Relaxed surfaces of CrUO4 (Pbcn)

Miller indices refer to the conventional cell with roughly a = 4.9 Å, b = 11.8 Å, c = 5.1 Å. A slab's termination, or an adsorbate's site, needn't be the most stable one. Unless it was free, the lattice is the bulk crystal's, which may come from another functional.

A (111) slab with OH added as an adsorbate (Cr12HO49U12, net moment 31 μB), relaxed in r2SCAN+U with the first 23 atoms held:
74
Lattice="7.0504 0 0 3.3691 12.35 0 0 0 25.1184" pbc="T T F"
O 2.681 9.436 6.598
O 2.374 0.563 6.858
O 4.397 4.378 6.904
O 6.464 0.185 7.061
O 7.502 7.682 7.067
Cr 0.813 1.43 7.392
Cr 2.404 7.746 7.432
O 1.97 3.099 7.459
O 4.36 7.383 7.527
U 4.216 2.609 7.67
U 6 8.84 7.663
O 7.295 10.558 7.792
O 6.47 2.865 7.859
U 9.54 10.787 8.089
O 2.303 5.9 8.159
U 7.765 4.504 8.301
O 4.761 10.422 8.254
Cr 4.239 5.652 8.491
Cr 6.046 11.949 8.463
O 4.087 0.967 8.847
O 6.185 5.686 8.918
O 9.338 8.698 9.042
O 1.221 0.818 9.137
O 4.046 3.883 9.408
O 6.279 8.434 9.807
O 9.261 11.592 10.128
O 4.156 6.571 10.235
O 1.081 3.654 10.277
O 6.432 11.451 10.42
Cr 4.467 0.452 10.724
Cr 6.089 6.635 10.657
O 5.76 1.969 10.909
O 8.045 6.407 10.927
U 2.615 7.825 11.026
U 0.906 1.618 11.079
O 3.934 9.538 11.271
O 3.109 1.801 11.357
U 4.406 3.529 11.572
U 6.139 9.724 11.574
O 6.005 4.937 11.671
O 8.355 9.391 11.697
Cr 9.664 10.883 11.906
Cr 7.956 4.728 11.959
O 4.016 12.232 12.229
O 5.89 7.662 12.328
O 2.848 4.76 12.359
O 8.262 12.122 12.508
O 7.792 2.922 12.815
O 2.936 7.45 13.197
O 5.886 10.577 13.476
O 4.766 2.68 13.568
O 7.843 5.665 13.694
O 3.03 10.37 13.812
Cr 2.742 5.686 14.115
Cr 4.464 11.755 14.136
O 2.318 0.945 14.326
U 6.263 6.885 14.34
O 7.543 8.558 14.449
U 4.592 0.597 14.477
O 4.688 5.466 14.485
O 6.843 0.77 14.823
U 1.04 2.517 14.943
U 2.7 8.712 14.929
O 2.66 3.956 15.092
O 4.973 8.303 15.069
Cr 4.63 3.617 15.187
Cr 6.345 9.934 15.376
O 6.572 3.647 15.55
O 7.722 11.143 15.489
O 2.461 6.951 15.673
O 4.888 10.85 15.754
O 4.374 1.895 15.995
O 6.928 9.051 16.916
H 6.964 9.618 17.694

A (111) slab with OH added as an adsorbate (Cr12HO49U12, net moment 45 μB), relaxed in r2SCAN+U with the first 23 atoms held:
74
Lattice="7.0504 0 0 3.3691 12.35 0 0 0 25.1184" pbc="T T F"
O 2.681 9.436 6.598
O 2.374 0.563 6.858
O 4.397 4.378 6.904
O 6.464 0.185 7.061
O 7.502 7.682 7.067
Cr 0.813 1.43 7.392
Cr 2.404 7.746 7.432
O 1.97 3.099 7.459
O 4.36 7.383 7.527
U 4.216 2.609 7.67
U 6 8.84 7.663
O 7.295 10.558 7.792
O 6.47 2.865 7.859
U 9.54 10.787 8.089
O 2.303 5.9 8.159
U 7.765 4.504 8.301
O 4.761 10.422 8.254
Cr 4.239 5.652 8.491
Cr 6.046 11.949 8.463
O 4.087 0.967 8.847
O 6.185 5.686 8.918
O 9.338 8.698 9.042
O 1.221 0.818 9.137
O 4.04 3.881 9.409
O 6.278 8.433 9.807
O 9.264 11.6 10.132
O 4.153 6.573 10.248
O 1.082 3.654 10.278
O 6.433 11.451 10.419
Cr 4.469 0.453 10.722
Cr 6.092 6.634 10.656
O 5.76 1.973 10.909
O 8.046 6.408 10.926
U 2.616 7.827 11.027
U 0.905 1.618 11.081
O 3.936 9.542 11.271
O 3.108 1.801 11.358
U 4.404 3.533 11.573
U 6.139 9.725 11.574
O 6.007 4.938 11.67
O 8.354 9.395 11.694
Cr 9.664 10.884 11.905
Cr 7.956 4.727 11.957
O 4.016 12.233 12.232
O 5.89 7.664 12.326
O 2.847 4.761 12.361
O 8.262 12.127 12.51
O 7.791 2.924 12.815
O 2.939 7.456 13.199
O 5.881 10.575 13.477
O 4.766 2.687 13.569
O 7.844 5.667 13.69
O 3.027 10.368 13.814
Cr 2.742 5.691 14.115
Cr 4.462 11.755 14.137
O 2.314 0.949 14.332
U 6.265 6.885 14.338
O 7.546 8.56 14.44
U 4.589 0.605 14.476
O 4.688 5.471 14.481
O 6.843 0.774 14.825
U 1.038 2.522 14.945
U 2.696 8.712 14.933
O 2.66 3.961 15.094
O 4.983 8.296 15.087
Cr 4.629 3.625 15.189
Cr 6.342 9.93 15.381
O 7.712 11.16 15.48
O 6.572 3.657 15.552
O 2.458 6.95 15.676
O 4.885 10.838 15.753
O 4.378 1.895 15.996
O 6.974 9.077 16.915
H 7.047 9.676 17.665

A (111) slab with OH added as an adsorbate (Cr12HO49U12, net moment 47 μB), relaxed in r2SCAN+U with the first 23 atoms held:
74
Lattice="7.0504 0 0 3.3691 12.35 0 0 0 25.1184" pbc="T T F"
O 2.681 9.436 6.598
O 2.374 0.563 6.858
O 4.397 4.378 6.904
O 6.464 0.185 7.061
O 7.502 7.682 7.067
Cr 0.813 1.43 7.392
Cr 2.404 7.746 7.432
O 1.97 3.099 7.459
O 4.36 7.383 7.527
U 4.216 2.609 7.67
U 6 8.84 7.663
O 7.295 10.558 7.792
O 6.47 2.865 7.859
U 9.54 10.787 8.089
O 2.303 5.9 8.159
U 7.765 4.504 8.301
O 4.761 10.422 8.254
Cr 4.239 5.652 8.491
Cr 6.046 11.949 8.463
O 4.087 0.967 8.847
O 6.185 5.686 8.918
O 9.338 8.698 9.042
O 1.221 0.818 9.137
O 4.042 3.881 9.409
O 6.279 8.433 9.807
O 9.261 11.598 10.129
O 4.154 6.573 10.249
O 1.081 3.653 10.278
O 6.432 11.453 10.417
Cr 4.467 0.453 10.723
Cr 6.094 6.634 10.656
O 5.761 1.97 10.91
O 8.047 6.404 10.925
U 2.615 7.825 11.026
U 0.906 1.618 11.08
O 3.932 9.538 11.269
O 3.109 1.801 11.356
U 4.407 3.529 11.574
U 6.138 9.728 11.574
O 6.008 4.939 11.674
O 8.354 9.388 11.701
Cr 9.659 10.882 11.902
Cr 7.958 4.726 11.958
O 4.017 12.227 12.223
O 5.898 7.666 12.33
O 2.849 4.758 12.361
O 8.256 12.118 12.506
O 7.793 2.921 12.816
O 2.948 7.451 13.201
O 5.882 10.56 13.48
O 4.765 2.675 13.568
O 7.85 5.666 13.692
O 3.023 10.367 13.806
Cr 2.747 5.685 14.116
Cr 4.461 11.753 14.128
O 2.316 0.94 14.322
U 6.268 6.881 14.335
U 4.588 0.591 14.481
O 4.693 5.462 14.48
O 7.545 8.552 14.492
O 6.842 0.768 14.817
U 1.042 2.513 14.944
U 2.715 8.709 14.93
O 2.662 3.954 15.09
O 4.987 8.288 15.105
Cr 4.631 3.613 15.185
Cr 6.325 9.928 15.407
O 6.574 3.646 15.547
O 7.703 11.156 15.509
O 2.477 6.95 15.679
O 4.855 10.842 15.741
O 4.373 1.895 15.997
O 6.865 9.141 16.99
H 7.097 9.805 17.648

A (111) slab with O added as an adsorbate (Cr12O49U12, net moment 40 μB), relaxed in r2SCAN+U with the first 23 atoms held:
73
Lattice="7.0504 0 0 3.3691 12.35 0 0 0 25.1184" pbc="T T F"
O 2.681 9.436 6.598
O 2.374 0.563 6.858
O 4.397 4.378 6.904
O 6.464 0.185 7.061
O 7.502 7.682 7.067
Cr 0.813 1.43 7.392
Cr 2.404 7.746 7.432
O 1.97 3.099 7.459
O 4.36 7.383 7.527
U 4.216 2.609 7.67
U 6 8.84 7.663
O 7.295 10.558 7.792
O 6.47 2.865 7.859
U 9.54 10.787 8.089
O 2.303 5.9 8.159
U 7.765 4.504 8.301
O 4.761 10.422 8.254
Cr 4.239 5.652 8.491
Cr 6.046 11.949 8.463
O 4.087 0.967 8.847
O 6.185 5.686 8.918
O 9.338 8.698 9.042
O 1.221 0.818 9.137
O 4.043 3.881 9.41
O 6.279 8.43 9.797
O 9.255 11.594 10.128
O 4.152 6.574 10.245
O 1.084 3.658 10.279
O 6.43 11.46 10.419
Cr 4.465 0.459 10.722
Cr 6.089 6.633 10.652
O 5.761 1.975 10.911
O 8.044 6.415 10.932
U 2.62 7.828 11.035
U 0.907 1.622 11.08
O 3.929 9.547 11.26
O 3.108 1.807 11.353
U 4.404 3.537 11.574
U 6.137 9.724 11.562
O 6.009 4.941 11.676
O 8.354 9.392 11.692
Cr 9.659 10.883 11.903
Cr 7.962 4.732 11.959
O 4.009 12.232 12.224
O 5.859 7.666 12.314
O 2.853 4.78 12.362
O 8.258 12.131 12.517
O 7.802 2.926 12.818
O 2.961 7.475 13.225
O 5.876 10.554 13.456
O 4.76 2.687 13.565
O 7.851 5.67 13.688
O 3.027 10.352 13.811
Cr 2.742 5.699 14.118
Cr 4.464 11.755 14.121
O 2.321 0.943 14.327
U 6.255 6.885 14.31
O 7.534 8.538 14.404
U 4.594 0.601 14.478
O 4.688 5.469 14.481
O 6.842 0.776 14.807
U 1.044 2.519 14.947
U 2.69 8.724 14.963
O 2.66 3.962 15.093
Cr 4.63 3.626 15.185
O 5.022 8.287 15.2
Cr 6.344 9.92 15.368
O 6.573 3.655 15.541
O 7.749 11.115 15.466
O 2.444 6.967 15.693
O 4.886 10.832 15.73
O 4.382 1.888 15.987
O 7.219 9.337 16.889

A (111) slab with O added as an adsorbate (Cr12O49U12, net moment 46 μB), relaxed in r2SCAN+U with the first 23 atoms held:
73
Lattice="7.0504 0 0 3.3691 12.35 0 0 0 25.1184" pbc="T T F"
O 2.681 9.436 6.598
O 2.374 0.563 6.858
O 4.397 4.378 6.904
O 6.464 0.185 7.061
O 7.502 7.682 7.067
Cr 0.813 1.43 7.392
Cr 2.404 7.746 7.432
O 1.97 3.099 7.459
O 4.36 7.383 7.527
U 4.216 2.609 7.67
U 6 8.84 7.663
O 7.295 10.558 7.792
O 6.47 2.865 7.859
U 9.54 10.787 8.089
O 2.303 5.9 8.159
U 7.765 4.504 8.301
O 4.761 10.422 8.254
Cr 4.239 5.652 8.491
Cr 6.046 11.949 8.463
O 4.087 0.967 8.847
O 6.185 5.686 8.918
O 9.338 8.698 9.042
O 1.221 0.818 9.137
O 4.045 3.88 9.411
O 6.282 8.425 9.806
O 9.251 11.585 10.133
O 1.082 3.652 10.282
O 4.156 6.57 10.253
O 6.428 11.472 10.406
Cr 4.465 0.451 10.722
Cr 6.096 6.626 10.659
O 5.766 1.966 10.91
O 8.048 6.392 10.926
U 2.61 7.819 11.025
U 0.91 1.614 11.081
O 3.914 9.524 11.265
O 3.112 1.804 11.351
U 4.411 3.523 11.576
U 6.129 9.733 11.559
O 6.014 4.932 11.681
O 8.356 9.367 11.728
Cr 9.651 10.87 11.905
Cr 7.964 4.718 11.964
O 4.009 12.22 12.214
O 5.915 7.647 12.344
O 2.854 4.755 12.369
O 8.248 12.11 12.513
O 7.803 2.914 12.822
O 2.96 7.444 13.214
O 5.855 10.509 13.407
O 4.771 2.654 13.565
O 7.86 5.673 13.7
O 3.024 10.362 13.814
Cr 2.76 5.674 14.125
Cr 4.495 11.724 14.096
O 2.344 0.92 14.296
U 6.269 6.875 14.32
U 4.598 0.565 14.489
O 4.706 5.446 14.483
O 7.534 8.559 14.67
O 6.861 0.742 14.809
U 1.06 2.48 14.944
U 2.752 8.704 14.932
O 2.673 3.937 15.089
Cr 4.644 3.593 15.18
O 5.001 8.282 15.153
O 6.588 3.614 15.539
O 7.63 11.113 15.504
O 2.519 6.95 15.694
Cr 6.336 9.835 15.673
O 4.902 10.845 15.751
O 4.383 1.872 15.991
O 6.65 9.281 17.102

A (111) slab with O2H added as an adsorbate (Cr12HO50U12, net moment 45.7 μB), relaxed in r2SCAN+U with the first 23 atoms held:
75
Lattice="7.0504 0 0 3.3691 12.35 0 0 0 25.1184" pbc="T T F"
O 2.681 9.436 6.598
O 2.374 0.563 6.858
O 4.397 4.378 6.904
O 6.464 0.185 7.061
O 7.502 7.682 7.067
Cr 0.813 1.43 7.392
Cr 2.404 7.746 7.432
O 1.97 3.099 7.459
O 4.36 7.383 7.527
U 4.216 2.609 7.67
U 6 8.84 7.663
O 7.295 10.558 7.792
O 6.47 2.865 7.859
U 9.54 10.787 8.089
O 2.303 5.9 8.159
U 7.765 4.504 8.301
O 4.761 10.422 8.254
Cr 4.239 5.652 8.491
Cr 6.046 11.949 8.463
O 4.087 0.967 8.847
O 6.185 5.686 8.918
O 9.338 8.698 9.042
O 1.221 0.818 9.137
O 4.043 3.871 9.392
O 6.271 8.434 9.796
O 9.255 11.586 10.109
O 4.159 6.568 10.243
O 1.083 3.646 10.263
O 6.418 11.453 10.401
Cr 4.461 0.445 10.726
Cr 6.097 6.637 10.657
O 5.765 1.961 10.909
O 8.052 6.405 10.909
U 2.623 7.827 11.038
U 0.907 1.621 11.11
O 3.935 9.549 11.277
O 3.112 1.799 11.36
U 4.417 3.532 11.573
U 6.135 9.721 11.582
O 6.021 4.935 11.656
O 8.349 9.392 11.682
Cr 7.968 4.73 11.945
Cr 9.644 10.883 11.916
O 3.988 12.247 12.235
O 2.865 4.76 12.33
O 5.907 7.664 12.331
O 8.227 12.108 12.493
O 7.797 2.935 12.817
O 2.975 7.458 13.178
O 5.82 10.557 13.475
O 4.779 2.712 13.562
O 7.877 5.67 13.664
O 2.966 10.404 13.826
Cr 2.773 5.697 14.092
Cr 4.411 11.76 14.171
O 2.29 0.955 14.326
U 6.326 6.893 14.357
O 7.589 8.574 14.42
U 4.568 0.636 14.476
O 4.724 5.495 14.465
O 6.822 0.803 14.84
U 1.047 2.532 14.962
U 2.732 8.705 14.961
O 2.677 3.972 15.065
O 5.034 8.286 15.142
Cr 4.644 3.653 15.183
Cr 6.282 9.914 15.338
O 6.591 3.686 15.545
O 7.605 11.269 15.519
O 2.474 6.914 15.649
O 4.773 10.837 15.756
O 4.364 1.946 15.99
O 6.992 9.088 16.926
H 8.335 10.397 16.887
O 8.412 9.425 17.029

A (111) slab with O2H added as an adsorbate (Cr12HO50U12, net moment 43 μB), relaxed in r2SCAN+U with the first 23 atoms held:
75
Lattice="7.0504 0 0 3.3691 12.35 0 0 0 25.1184" pbc="T T F"
O 2.681 9.436 6.598
O 2.374 0.563 6.858
O 4.397 4.378 6.904
O 6.464 0.185 7.061
O 7.502 7.682 7.067
Cr 0.813 1.43 7.392
Cr 2.404 7.746 7.432
O 1.97 3.099 7.459
O 4.36 7.383 7.527
U 4.216 2.609 7.67
U 6 8.84 7.663
O 7.295 10.558 7.792
O 6.47 2.865 7.859
U 9.54 10.787 8.089
O 2.303 5.9 8.159
U 7.765 4.504 8.301
O 4.761 10.422 8.254
Cr 4.239 5.652 8.491
Cr 6.046 11.949 8.463
O 4.087 0.967 8.847
O 6.185 5.686 8.918
O 9.338 8.698 9.042
O 1.221 0.818 9.137
O 4.04 3.881 9.406
O 6.275 8.435 9.805
O 9.261 11.592 10.137
O 4.158 6.575 10.248
O 1.082 3.645 10.27
O 6.423 11.453 10.422
Cr 4.467 0.45 10.722
Cr 6.096 6.636 10.658
O 5.765 1.964 10.909
O 8.05 6.403 10.915
U 2.618 7.827 11.027
U 0.909 1.611 11.084
O 3.935 9.546 11.285
O 3.112 1.8 11.361
U 4.413 3.533 11.561
U 6.137 9.725 11.576
O 6.015 4.937 11.663
O 8.349 9.391 11.696
Cr 7.963 4.725 11.945
Cr 9.652 10.881 11.921
O 3.999 12.235 12.248
O 2.857 4.757 12.338
O 5.908 7.667 12.337
O 8.237 12.116 12.508
O 7.796 2.924 12.813
O 2.967 7.452 13.187
O 5.842 10.556 13.492
O 4.782 2.707 13.563
O 7.866 5.668 13.673
O 2.985 10.39 13.843
Cr 2.764 5.687 14.092
Cr 4.428 11.757 14.156
O 2.3 0.947 14.326
U 6.308 6.89 14.347
U 4.578 0.638 14.459
O 4.714 5.487 14.47
O 7.569 8.581 14.454
O 6.83 0.787 14.84
U 1.043 2.53 14.945
U 2.728 8.687 14.957
O 2.675 3.962 15.069
Cr 4.642 3.645 15.182
O 5.035 8.291 15.156
Cr 6.305 9.938 15.359
O 6.586 3.677 15.545
O 7.621 11.232 15.513
O 2.47 6.907 15.655
O 4.827 10.825 15.758
O 4.373 1.926 15.984
O 6.99 9.129 16.955
H 8.384 10.39 16.987
O 8.412 9.414 17.08

A (111) slab with OH added as an adsorbate (Cr12HO49U12, net moment 45 μB), relaxed in r2SCAN+U with the first 23 atoms held:
74
Lattice="7.0504 0 0 3.3691 12.35 0 0 0 25.1184" pbc="T T F"
O 2.681 9.436 6.598
O 2.374 0.563 6.858
O 4.397 4.378 6.904
O 6.464 0.185 7.061
O 7.502 7.682 7.067
Cr 0.813 1.43 7.392
Cr 2.404 7.746 7.432
O 1.97 3.099 7.459
O 4.36 7.383 7.527
U 4.216 2.609 7.67
U 6 8.84 7.663
O 7.295 10.558 7.792
O 6.47 2.865 7.859
U 9.54 10.787 8.089
O 2.303 5.9 8.159
U 7.765 4.504 8.301
O 4.761 10.422 8.254
Cr 4.239 5.652 8.491
Cr 6.046 11.949 8.463
O 4.087 0.967 8.847
O 6.185 5.686 8.918
O 9.338 8.698 9.042
O 1.221 0.818 9.137
O 4.049 3.881 9.409
O 6.289 8.42 9.798
O 9.252 11.58 10.133
O 4.164 6.584 10.25
O 1.085 3.656 10.266
O 6.435 11.438 10.414
Cr 4.472 0.452 10.723
Cr 6.103 6.624 10.657
O 5.762 1.957 10.904
O 8.053 6.399 10.909
U 2.61 7.814 11.018
U 0.913 1.625 11.102
O 3.118 1.793 11.345
O 3.936 9.527 11.266
U 6.138 9.716 11.532
U 4.417 3.519 11.582
O 6.02 4.944 11.675
O 8.331 9.383 11.717
Cr 7.97 4.706 11.947
Cr 9.656 10.876 11.903
O 4.029 12.195 12.211
O 2.86 4.772 12.329
O 5.952 7.688 12.345
O 8.247 12.113 12.519
O 7.807 2.915 12.793
O 2.966 7.468 13.188
O 5.877 10.542 13.512
O 4.76 2.677 13.555
O 7.882 5.674 13.669
O 3.012 10.352 13.805
Cr 2.773 5.672 14.09
Cr 4.417 11.786 14.127
O 2.337 0.893 14.336
U 6.294 6.821 14.333
O 4.707 5.471 14.396
U 4.573 0.594 14.49
O 6.76 0.727 14.749
O 7.565 8.48 14.73
U 2.781 8.698 14.93
U 1.034 2.545 15.071
O 2.704 3.988 15.054
Cr 4.655 3.634 15.175
O 5.055 8.302 15.156
Cr 6.269 9.982 15.244
O 6.529 3.797 15.546
O 7.663 11.009 15.583
O 2.587 6.951 15.691
O 4.849 10.857 15.756
O 4.415 1.879 15.986
O 1.501 2.024 17.026
H 2.411 1.78 17.242

A (111) slab with OH added as an adsorbate (Cr12HO49U12, net moment 45 μB), relaxed in r2SCAN+U with the first 23 atoms held:
74
Lattice="7.0504 0 0 3.3691 12.35 0 0 0 25.1184" pbc="T T F"
O 2.681 9.436 6.598
O 2.374 0.563 6.858
O 4.397 4.378 6.904
O 6.464 0.185 7.061
O 7.502 7.682 7.067
Cr 0.813 1.43 7.392
Cr 2.404 7.746 7.432
O 1.97 3.099 7.459
O 4.36 7.383 7.527
U 4.216 2.609 7.67
U 6 8.84 7.663
O 7.295 10.558 7.792
O 6.47 2.865 7.859
U 9.54 10.787 8.089
O 2.303 5.9 8.159
U 7.765 4.504 8.301
O 4.761 10.422 8.254
Cr 4.239 5.652 8.491
Cr 6.046 11.949 8.463
O 4.087 0.967 8.847
O 6.185 5.686 8.918
O 9.338 8.698 9.042
O 1.221 0.818 9.137
O 4.05 3.88 9.412
O 6.288 8.417 9.797
O 9.266 11.586 10.131
O 1.081 3.633 10.265
O 4.165 6.583 10.25
O 6.427 11.446 10.408
Cr 4.473 0.445 10.724
Cr 6.105 6.62 10.658
O 5.77 1.948 10.911
O 8.054 6.385 10.9
U 2.606 7.814 11.012
U 0.915 1.602 11.11
O 3.934 9.523 11.267
O 3.113 1.785 11.352
U 6.132 9.719 11.529
U 4.419 3.512 11.579
O 6.022 4.935 11.67
O 8.329 9.38 11.709
Cr 7.972 4.696 11.936
Cr 9.652 10.874 11.91
O 2.861 4.763 12.322
O 4.033 12.173 12.274
O 5.963 7.678 12.352
O 8.239 12.097 12.501
O 7.806 2.908 12.792
O 2.966 7.468 13.171
O 5.846 10.575 13.468
O 4.755 2.663 13.557
O 7.885 5.666 13.66
O 2.974 10.375 13.8
Cr 2.778 5.684 14.077
Cr 4.399 11.827 14.216
O 2.267 0.882 14.335
U 6.3 6.81 14.327
O 4.706 5.473 14.376
U 4.548 0.573 14.496
O 6.799 0.733 14.746
O 7.594 8.489 14.736
U 2.794 8.712 14.914
O 2.697 4.001 15.049
U 1.019 2.591 15.072
O 5.055 8.294 15.139
Cr 4.643 3.632 15.17
Cr 6.286 9.917 15.162
O 6.516 3.834 15.547
O 7.652 11.137 15.539
O 4.71 10.904 15.648
O 2.606 6.959 15.675
O 4.396 1.908 15.987
O 1.484 2.061 17.022
H 2.395 1.834 17.257

A (111) slab with OH added as an adsorbate (Cr12HO49U12, net moment 47 μB), relaxed in r2SCAN+U with the first 23 atoms held:
74
Lattice="7.0504 0 0 3.3691 12.35 0 0 0 25.1184" pbc="T T F"
O 2.681 9.436 6.598
O 2.374 0.563 6.858
O 4.397 4.378 6.904
O 6.464 0.185 7.061
O 7.502 7.682 7.067
Cr 0.813 1.43 7.392
Cr 2.404 7.746 7.432
O 1.97 3.099 7.459
O 4.36 7.383 7.527
U 4.216 2.609 7.67
U 6 8.84 7.663
O 7.295 10.558 7.792
O 6.47 2.865 7.859
U 9.54 10.787 8.089
O 2.303 5.9 8.159
U 7.765 4.504 8.301
O 4.761 10.422 8.254
Cr 4.239 5.652 8.491
Cr 6.046 11.949 8.463
O 4.087 0.967 8.847
O 6.185 5.686 8.918
O 9.338 8.698 9.042
O 1.221 0.818 9.137
O 4.05 3.881 9.414
O 6.287 8.419 9.797
O 9.24 11.595 10.114
O 1.078 3.651 10.285
O 4.168 6.582 10.254
O 6.418 11.458 10.41
Cr 4.459 0.456 10.726
Cr 6.11 6.626 10.659
O 5.759 1.965 10.916
O 8.06 6.392 10.924
U 2.62 7.82 11.027
U 0.907 1.616 11.092
O 3.932 9.538 11.258
O 3.109 1.802 11.358
U 6.133 9.729 11.533
U 4.419 3.521 11.586
O 6.029 4.945 11.697
O 8.332 9.378 11.7
Cr 9.633 10.884 11.884
Cr 7.981 4.714 11.965
O 3.996 12.231 12.2
O 2.876 4.776 12.345
O 5.963 7.69 12.339
O 8.22 12.095 12.496
O 7.811 2.923 12.847
O 2.994 7.472 13.198
O 5.822 10.538 13.48
O 4.748 2.641 13.568
O 7.913 5.662 13.7
O 2.947 10.381 13.767
Cr 2.812 5.697 14.11
Cr 4.352 11.742 14.156
U 6.333 6.842 14.317
O 2.262 0.945 14.366
U 4.558 0.552 14.52
O 4.745 5.441 14.456
O 6.777 0.781 14.792
O 7.624 8.486 14.76
U 1.054 2.491 15.01
O 2.692 3.951 15.03
U 2.829 8.738 14.952
O 5.074 8.241 15.148
Cr 4.627 3.594 15.174
Cr 6.223 9.914 15.223
O 6.59 3.64 15.507
O 7.614 11.168 15.554
O 2.652 6.964 15.703
O 4.647 10.757 15.744
O 4.359 1.905 16.016
O 1.539 2.061 16.967
H 2.461 1.794 17.124

A (111) slab with O added as an adsorbate (Cr12O49U12, net moment 46 μB), relaxed in r2SCAN+U with the first 23 atoms held:
73
Lattice="7.0504 0 0 3.3691 12.35 0 0 0 25.1184" pbc="T T F"
O 2.681 9.436 6.598
O 2.374 0.563 6.858
O 4.397 4.378 6.904
O 6.464 0.185 7.061
O 7.502 7.682 7.067
Cr 0.813 1.43 7.392
Cr 2.404 7.746 7.432
O 1.97 3.099 7.459
O 4.36 7.383 7.527
U 4.216 2.609 7.67
U 6 8.84 7.663
O 7.295 10.558 7.792
O 6.47 2.865 7.859
U 9.54 10.787 8.089
O 2.303 5.9 8.159
U 7.765 4.504 8.301
O 4.761 10.422 8.254
Cr 4.239 5.652 8.491
Cr 6.046 11.949 8.463
O 4.087 0.967 8.847
O 6.185 5.686 8.918
O 9.338 8.698 9.042
O 1.221 0.818 9.137
O 4.044 3.882 9.406
O 6.286 8.411 9.794
O 9.232 11.6 10.119
O 1.082 3.628 10.285
O 4.172 6.58 10.255
O 6.424 11.458 10.415
Cr 4.455 0.461 10.725
Cr 6.114 6.619 10.664
O 5.764 1.964 10.92
O 8.064 6.374 10.896
U 2.614 7.819 11.024
U 0.912 1.609 11.102
O 3.921 9.543 11.246
O 3.111 1.805 11.354
U 6.127 9.712 11.53
U 4.419 3.533 11.567
O 6.042 4.925 11.673
O 8.326 9.391 11.693
Cr 9.633 10.882 11.884
Cr 7.992 4.711 11.953
O 4.008 12.219 12.184
O 2.882 4.783 12.313
O 5.991 7.677 12.353
O 8.218 12.124 12.531
O 7.842 2.929 12.895
O 2.999 7.5 13.171
O 4.751 2.65 13.55
O 5.812 10.503 13.467
O 7.938 5.693 13.651
O 2.953 10.375 13.749
Cr 2.826 5.714 14.082
Cr 4.358 11.746 14.149
O 2.34 0.852 14.365
O 4.746 5.481 14.351
U 6.376 6.823 14.35
U 4.539 0.614 14.49
O 6.694 0.723 14.711
O 7.649 8.503 14.792
U 2.863 8.747 14.947
U 1.032 2.561 15.03
O 2.738 4.017 15.032
Cr 4.664 3.675 15.132
O 5.111 8.229 15.163
Cr 6.224 9.902 15.207
O 6.546 3.861 15.455
O 7.608 11.23 15.453
O 2.686 6.973 15.684
O 4.63 10.717 15.724
O 4.455 1.908 15.939
O 1.308 2.134 16.746

A (111) slab with O added as an adsorbate (Cr12O49U12, net moment 46 μB), relaxed in r2SCAN+U with the first 23 atoms held:
73
Lattice="7.0504 0 0 3.3691 12.35 0 0 0 25.1184" pbc="T T F"
O 2.681 9.436 6.598
O 2.374 0.563 6.858
O 4.397 4.378 6.904
O 6.464 0.185 7.061
O 7.502 7.682 7.067
Cr 0.813 1.43 7.392
Cr 2.404 7.746 7.432
O 1.97 3.099 7.459
O 4.36 7.383 7.527
U 4.216 2.609 7.67
U 6 8.84 7.663
O 7.295 10.558 7.792
O 6.47 2.865 7.859
U 9.54 10.787 8.089
O 2.303 5.9 8.159
U 7.765 4.504 8.301
O 4.761 10.422 8.254
Cr 4.239 5.652 8.491
Cr 6.046 11.949 8.463
O 4.087 0.967 8.847
O 6.185 5.686 8.918
O 9.338 8.698 9.042
O 1.221 0.818 9.137
O 4.044 3.882 9.407
O 6.289 8.419 9.795
O 9.248 11.584 10.126
O 4.165 6.582 10.249
O 1.077 3.642 10.285
O 6.434 11.44 10.412
Cr 4.469 0.453 10.727
Cr 6.104 6.625 10.658
O 5.773 1.955 10.917
O 8.052 6.392 10.899
U 2.611 7.817 11.019
U 0.913 1.621 11.103
O 3.105 1.792 11.341
O 3.935 9.532 11.257
U 6.137 9.716 11.533
U 4.409 3.531 11.575
O 6.023 4.943 11.674
O 8.332 9.386 11.709
Cr 9.651 10.879 11.896
Cr 7.97 4.723 11.958
O 4.034 12.201 12.186
O 2.856 4.792 12.323
O 5.952 7.693 12.343
O 8.242 12.105 12.507
O 7.827 2.942 12.881
O 2.965 7.494 13.181
O 4.753 2.706 13.526
O 5.876 10.545 13.506
O 7.887 5.712 13.653
O 3.014 10.365 13.795
Cr 2.771 5.7 14.084
Cr 4.421 11.797 14.119
O 2.345 0.89 14.316
U 6.292 6.836 14.346
O 4.695 5.509 14.375
U 4.571 0.605 14.488
O 6.753 0.731 14.696
O 7.562 8.496 14.722
U 2.777 8.721 14.931
U 1.02 2.575 15.033
O 2.711 4.023 15.044
Cr 4.651 3.663 15.147
O 5.051 8.319 15.162
Cr 6.268 9.998 15.245
O 6.528 3.88 15.456
O 7.663 11.011 15.588
O 2.579 6.975 15.688
O 4.846 10.876 15.745
O 4.468 1.924 15.948
O 1.302 2.124 16.745
